Relaxed structures: Pm-3m LaZn(100) on P4/nmm ZrSiS(001)

8 cells of LaZn(100) on 9 of ZrSiS(001), with [01-1] along [100]; the film is strained by +0.6% and +0.6% in the plane and −0.8% along its normal. The learned potential PET-MAD placed the film on the substrate, for up to three pairs of terminations. DFT then relaxed up to 6 Å on each side of the interface, with the rest of the substrate held and the rest of the film rigid, and the same atoms of each slab alone.

The interface (32 La, 36 S, 36 Si, 32 Zn and 36 Zr atoms), relaxed in r2SCAN+rVV10:
172
Lattice="10.6314 0 0 0 10.6314 0 0 0 43.2" pbc="T T F"
S 1.773 0.002 6.924
S 5.316 0.002 6.924
S 8.86 0.002 6.924
S 1.773 3.546 6.924
S 5.316 3.546 6.924
S 8.86 3.546 6.924
S 1.773 7.09 6.924
S 5.316 7.09 6.924
S 8.86 7.09 6.924
Zr 0.002 1.774 7.88
Zr 3.545 1.774 7.88
Zr 7.089 1.774 7.88
Zr 0.002 5.317 7.88
Zr 3.545 5.317 7.88
Zr 7.089 5.317 7.88
Zr 0.002 8.861 7.88
Zr 3.545 8.861 7.88
Zr 7.089 8.861 7.88
Si 3.542 0.001 10.041
Si 7.086 0.001 10.041
Si 10.63 0.001 10.041
Si 1.772 1.772 10.041
Si 5.316 1.772 10.041
Si 8.86 1.772 10.041
Si 3.542 3.544 10.041
Si 7.086 3.544 10.041
Si 10.63 3.544 10.041
Si 1.772 5.316 10.041
Si 5.316 5.316 10.041
Si 8.86 5.316 10.041
Si 3.542 7.088 10.041
Si 7.086 7.088 10.041
Si 10.63 7.088 10.041
Si 1.772 8.859 10.041
Si 5.316 8.859 10.041
Si 8.86 8.859 10.041
Zr 1.772 0 12.202
Zr 5.316 0 12.202
Zr 8.86 0 12.202
Zr 1.772 3.544 12.202
Zr 5.316 3.544 12.202
Zr 8.86 3.544 12.202
Zr 1.772 7.088 12.202
Zr 5.316 7.088 12.202
Zr 8.86 7.088 12.202
S 0 1.772 13.086
S 3.544 1.772 13.086
S 7.088 1.772 13.086
S 0 5.316 13.086
S 3.544 5.316 13.086
S 7.088 5.316 13.086
S 0 8.86 13.086
S 3.544 8.86 13.086
S 7.088 8.86 13.086
S 1.772 0 15.069
S 5.316 0 15.069
S 8.86 0 15.069
S 1.772 3.544 15.069
S 5.316 3.544 15.069
S 8.86 3.544 15.069
S 1.772 7.088 15.069
S 5.316 7.088 15.069
S 8.86 7.088 15.069
Zr 0 1.772 15.953
Zr 3.544 1.772 15.953
Zr 7.088 1.772 15.953
Zr 0 5.316 15.953
Zr 3.544 5.316 15.953
Zr 7.088 5.316 15.953
Zr 0 8.86 15.953
Zr 3.544 8.86 15.953
Zr 7.088 8.86 15.953
Si 3.544 0.001 18.148
Si 5.312 1.763 18.13
Si 8.866 1.769 18.15
Si 3.533 3.542 18.131
Si 7.096 3.547 18.128
Si 1.771 5.3 18.123
Si 5.317 5.326 18.132
Si 8.858 5.317 18.148
Si 3.56 7.089 18.124
Si 10.617 7.086 18.123
Si 1.774 8.874 18.122
Si 10.63 0.005 18.152
Si 1.77 1.774 18.156
Si 0.003 3.541 18.151
Si 7.086 7.09 18.159
Si 5.319 8.857 18.154
Si 8.854 8.86 18.154
Si 7.089 10.625 18.152
Zr 5.313 3.546 20.207
Zr 1.777 7.082 20.175
Zr 1.771 0 20.276
Zr 5.318 0.001 20.273
Zr 8.858 0.002 20.287
Zr 1.775 3.548 20.291
Zr 8.858 3.541 20.267
Zr 5.312 7.085 20.294
Zr 8.86 7.088 20.282
S 7.07 1.791 21.268
S 3.525 5.333 21.311
S 0.05 5.358 21.347
S 0.038 8.823 21.282
S 3.498 8.81 21.347
S 3.582 1.819 21.386
S 7.043 5.272 21.385
S 0.001 1.786 21.482
S 7.078 8.861 21.498
La 2.042 6.777 23.523
La 4.805 4.01 23.599
La 2.023 1.377 23.825
La 10.043 3.948 23.791
La 7.429 6.802 23.842
La 4.88 9.394 23.813
La 9.931 9.486 23.921
La 7.474 1.321 24.013
Zn 2.126 4.109 25.411
Zn 4.698 6.681 25.425
Zn 10.105 6.723 25.5
Zn 2.081 9.34 25.502
Zn 4.749 1.42 25.556
Zn 7.392 4.055 25.553
Zn 10.085 1.412 25.742
Zn 7.395 9.357 25.768
La 4.709 4.096 27.316
La 2.114 6.691 27.299
La 2.142 1.439 27.381
La 7.36 1.454 27.419
La 10.112 4.13 27.371
La 7.372 6.659 27.384
La 4.671 9.328 27.378
La 10.13 9.313 27.432
Zn 4.747 1.401 29.244
Zn 10.063 1.401 29.244
Zn 2.089 4.059 29.244
Zn 7.405 4.059 29.244
Zn 4.747 6.717 29.244
Zn 10.063 6.717 29.244
Zn 2.089 9.375 29.244
Zn 7.405 9.375 29.244
La 2.089 1.401 31.098
La 7.405 1.401 31.098
La 4.747 4.059 31.098
La 10.063 4.059 31.098
La 2.089 6.717 31.098
La 7.405 6.717 31.098
La 4.747 9.375 31.098
La 10.063 9.375 31.098
Zn 4.755 1.404 32.947
Zn 10.071 1.404 32.947
Zn 2.097 4.062 32.947
Zn 7.413 4.062 32.947
Zn 4.755 6.72 32.947
Zn 10.071 6.72 32.947
Zn 2.097 9.378 32.947
Zn 7.413 9.378 32.947
La 2.092 1.394 34.797
La 7.408 1.394 34.797
La 4.75 4.052 34.797
La 10.066 4.052 34.797
La 2.092 6.71 34.797
La 7.408 6.71 34.797
La 4.75 9.367 34.797
La 10.066 9.367 34.797
Zn 4.754 1.394 36.436
Zn 10.07 1.394 36.436
Zn 2.096 4.052 36.436
Zn 7.412 4.052 36.436
Zn 4.754 6.71 36.436
Zn 10.07 6.71 36.436
Zn 2.096 9.368 36.436
Zn 7.412 9.368 36.436

The strained slab of Pm-3m LaZn(100) alone (32 La and 32 Zn atoms), relaxed in r2SCAN+rVV10:
64
Lattice="10.6314 0 0 0 10.6314 0 0 0 25.6" pbc="T T F"
La 4.745 4.068 6.55
La 10.062 9.382 6.55
La 2.086 1.412 6.551
La 7.403 1.407 6.555
La 10.058 4.066 6.555
La 2.083 6.723 6.553
La 7.406 6.723 6.554
La 4.744 9.379 6.55
Zn 4.746 1.409 8.177
Zn 10.061 1.404 8.18
Zn 2.091 4.067 8.179
Zn 7.4 4.067 8.183
Zn 4.744 6.723 8.178
Zn 10.06 6.726 8.184
Zn 2.086 9.383 8.178
Zn 7.403 9.383 8.179
La 2.091 1.409 10.021
La 7.402 1.409 10.026
La 4.745 4.066 10.026
La 10.063 4.067 10.016
La 2.091 6.726 10.023
La 7.401 6.727 10.022
La 4.745 9.385 10.021
La 10.061 9.383 10.024
Zn 4.747 1.409 11.862
Zn 10.062 1.409 11.862
Zn 2.089 4.067 11.862
Zn 7.404 4.067 11.862
Zn 4.747 6.725 11.862
Zn 10.062 6.725 11.862
Zn 2.089 9.383 11.862
Zn 7.404 9.383 11.862
La 2.089 1.409 13.715
La 7.404 1.409 13.715
La 4.747 4.067 13.715
La 10.062 4.067 13.715
La 2.089 6.725 13.715
La 7.404 6.725 13.715
La 4.747 9.383 13.715
La 10.062 9.383 13.715
Zn 4.755 1.412 15.564
Zn 10.07 1.412 15.564
Zn 2.097 4.07 15.564
Zn 7.412 4.07 15.564
Zn 4.755 6.728 15.564
Zn 10.07 6.728 15.564
Zn 2.097 9.386 15.564
Zn 7.412 9.386 15.564
La 2.092 1.402 17.414
La 7.408 1.402 17.414
La 4.75 4.06 17.414
La 10.066 4.06 17.414
La 2.092 6.718 17.414
La 7.408 6.718 17.414
La 4.75 9.376 17.414
La 10.066 9.376 17.414
Zn 4.754 1.402 19.053
Zn 10.069 1.402 19.053
Zn 2.096 4.06 19.053
Zn 7.412 4.06 19.053
Zn 4.754 6.718 19.053
Zn 10.069 6.718 19.053
Zn 2.096 9.376 19.053
Zn 7.412 9.376 19.053

The interface (32 La, 36 S, 36 Si, 32 Zn and 36 Zr atoms), relaxed in r2SCAN+rVV10:
172
Lattice="10.6314 0 0 0 10.6314 0 0 0 43.2" pbc="T T F"
S 1.773 0.002 7.35
S 5.316 0.002 7.35
S 8.86 0.002 7.35
S 1.773 3.546 7.35
S 5.316 3.546 7.35
S 8.86 3.546 7.35
S 1.773 7.09 7.35
S 5.316 7.09 7.35
S 8.86 7.09 7.35
Zr 0.002 1.774 8.305
Zr 3.545 1.774 8.305
Zr 7.089 1.774 8.305
Zr 0.002 5.317 8.305
Zr 3.545 5.317 8.305
Zr 7.089 5.317 8.305
Zr 0.002 8.861 8.305
Zr 3.545 8.861 8.305
Zr 7.089 8.861 8.305
Si 3.542 0.001 10.466
Si 7.086 0.001 10.466
Si 10.63 0.001 10.466
Si 1.772 1.772 10.467
Si 5.316 1.772 10.467
Si 8.86 1.772 10.467
Si 3.542 3.544 10.466
Si 7.086 3.544 10.466
Si 10.63 3.544 10.466
Si 1.772 5.316 10.467
Si 5.316 5.316 10.467
Si 8.86 5.316 10.467
Si 3.542 7.088 10.466
Si 7.086 7.088 10.466
Si 10.63 7.088 10.466
Si 1.772 8.859 10.467
Si 5.316 8.859 10.467
Si 8.86 8.859 10.467
Zr 1.772 0 12.628
Zr 5.316 0 12.628
Zr 8.86 0 12.628
Zr 1.772 3.544 12.628
Zr 5.316 3.544 12.628
Zr 8.86 3.544 12.628
Zr 1.772 7.088 12.628
Zr 5.316 7.088 12.628
Zr 8.86 7.088 12.628
S 0 1.772 13.512
S 3.544 1.772 13.512
S 7.088 1.772 13.512
S 0 5.316 13.512
S 3.544 5.316 13.512
S 7.088 5.316 13.512
S 0 8.86 13.512
S 3.544 8.86 13.512
S 7.088 8.86 13.512
S 1.772 0 15.494
S 5.316 0 15.494
S 8.86 0 15.494
S 1.772 3.544 15.494
S 5.316 3.544 15.494
S 8.86 3.544 15.494
S 1.772 7.088 15.494
S 5.316 7.088 15.494
S 8.86 7.088 15.494
Zr 0 1.772 16.378
Zr 3.544 1.772 16.378
Zr 7.088 1.772 16.378
Zr 0 5.316 16.378
Zr 3.544 5.316 16.378
Zr 7.088 5.316 16.378
Zr 0 8.86 16.378
Zr 3.544 8.86 16.378
Zr 7.088 8.86 16.378
Si 3.544 0.013 18.547
Si 3.544 7.074 18.547
Si 1.758 8.859 18.547
Si 5.329 8.859 18.547
Si 7.093 0.001 18.564
Si 10.626 0.001 18.564
Si 1.771 1.777 18.564
Si 5.316 1.777 18.564
Si 8.86 1.774 18.569
Si 3.544 3.544 18.575
Si 7.089 3.544 18.569
Si 10.63 3.544 18.569
Si 1.771 5.31 18.564
Si 5.316 5.31 18.564
Si 8.86 5.314 18.569
Si 7.093 7.087 18.564
Si 10.626 7.087 18.564
Si 8.86 8.859 18.575
Zr 1.771 0.001 20.685
Zr 5.316 0 20.685
Zr 8.86 0.007 20.715
Zr 1.765 3.544 20.715
Zr 5.323 3.544 20.714
Zr 8.86 3.544 20.682
Zr 1.771 7.087 20.684
Zr 5.316 7.087 20.685
Zr 8.86 7.08 20.715
S 3.543 8.859 21.408
S 0.035 1.737 21.732
S 7.053 1.737 21.73
S 0.035 5.35 21.732
S 7.053 5.351 21.73
S 3.544 1.801 21.776
S 3.544 5.286 21.777
S 7.117 8.859 21.778
S 10.601 8.859 21.777
Zn 3.545 0.094 23.48
Zn 8.858 1.52 23.521
Zn 0.251 3.542 23.524
Zn 6.839 3.54 23.517
Zn 8.858 5.558 23.518
Zn 3.543 6.993 23.479
Zn 1.684 8.86 23.473
Zn 5.407 8.859 23.479
La 3.546 3.541 24.31
La 8.859 8.856 24.313
La 0.871 0.892 24.866
La 6.212 0.896 24.871
La 0.871 6.194 24.865
La 6.211 6.186 24.865
La 8.855 3.542 25.828
La 3.541 8.858 25.788
Zn 3.538 1.299 26.648
Zn 3.538 5.786 26.646
Zn 6.611 8.855 26.645
Zn 8.856 0.462 26.721
Zn 1.307 3.544 26.712
Zn 5.776 3.543 26.727
Zn 8.852 6.62 26.725
Zn 0.47 8.859 26.655
La 0.877 0.886 28.765
La 6.192 0.886 28.765
La 3.534 3.544 28.765
La 8.85 3.544 28.765
La 0.877 6.202 28.765
La 6.192 6.202 28.765
La 3.534 8.86 28.765
La 8.85 8.86 28.765
Zn 3.534 0.886 30.619
Zn 8.85 0.886 30.619
Zn 0.877 3.544 30.619
Zn 6.192 3.544 30.619
Zn 3.534 6.202 30.619
Zn 8.85 6.202 30.619
Zn 0.877 8.86 30.619
Zn 6.192 8.86 30.619
La 0.875 0.883 32.404
La 6.191 0.883 32.404
La 3.533 3.541 32.404
La 8.849 3.541 32.404
La 0.875 6.199 32.404
La 6.191 6.199 32.404
La 3.533 8.857 32.404
La 8.849 8.857 32.404
Zn 3.535 0.881 34.322
Zn 8.851 0.881 34.322
Zn 0.877 3.539 34.322
Zn 6.193 3.539 34.322
Zn 3.535 6.197 34.322
Zn 8.851 6.197 34.322
Zn 0.877 8.855 34.322
Zn 6.193 8.855 34.322
La 0.875 0.875 35.958
La 6.19 0.875 35.958
La 3.533 3.533 35.958
La 8.848 3.533 35.958
La 0.875 6.191 35.958
La 6.19 6.191 35.958
La 3.533 8.849 35.958
La 8.848 8.849 35.958

The strained slab of Pm-3m LaZn(100) alone (32 La and 32 Zn atoms), relaxed in r2SCAN+rVV10:
64
Lattice="10.6314 0 0 0 10.6314 0 0 0 25.6" pbc="T T F"
Zn 3.522 0.164 6.446
Zn 6.887 3.528 6.447
Zn 8.836 5.478 6.443
Zn 1.573 8.846 6.445
Zn 8.833 1.583 6.455
Zn 0.152 3.531 6.452
Zn 3.519 6.9 6.453
Zn 5.469 8.848 6.454
La 3.519 3.533 7.583
La 8.834 8.85 7.581
La 0.865 0.871 8.071
La 6.173 0.876 8.078
La 0.859 6.193 8.073
La 6.179 6.188 8.071
La 8.834 3.537 8.691
La 3.517 8.85 8.694
Zn 8.835 0.529 9.844
Zn 1.208 3.533 9.844
Zn 3.518 5.844 9.844
Zn 8.831 6.544 9.849
Zn 6.524 8.847 9.843
Zn 0.509 8.851 9.849
Zn 3.515 1.227 9.85
Zn 5.826 3.536 9.851
La 0.856 0.88 11.86
La 6.171 0.88 11.86
La 3.513 3.538 11.86
La 8.829 3.538 11.86
La 0.856 6.196 11.86
La 6.171 6.196 11.86
La 3.513 8.854 11.86
La 8.829 8.854 11.86
Zn 3.513 0.88 13.713
Zn 8.829 0.88 13.713
Zn 0.856 3.538 13.713
Zn 6.171 3.538 13.713
Zn 3.513 6.196 13.713
Zn 8.829 6.196 13.713
Zn 0.856 8.854 13.713
Zn 6.171 8.854 13.713
La 0.854 0.877 15.499
La 6.17 0.877 15.499
La 3.512 3.535 15.499
La 8.828 3.535 15.499
La 0.854 6.193 15.499
La 6.17 6.193 15.499
La 3.512 8.851 15.499
La 8.828 8.851 15.499
Zn 3.514 0.875 17.417
Zn 8.829 0.875 17.417
Zn 0.856 3.533 17.417
Zn 6.172 3.533 17.417
Zn 3.514 6.191 17.417
Zn 8.829 6.191 17.417
Zn 0.856 8.849 17.417
Zn 6.172 8.849 17.417
La 0.854 0.87 19.053
La 6.169 0.87 19.053
La 3.511 3.527 19.053
La 8.827 3.527 19.053
La 0.854 6.185 19.053
La 6.169 6.185 19.053
La 3.511 8.843 19.053
La 8.827 8.843 19.053
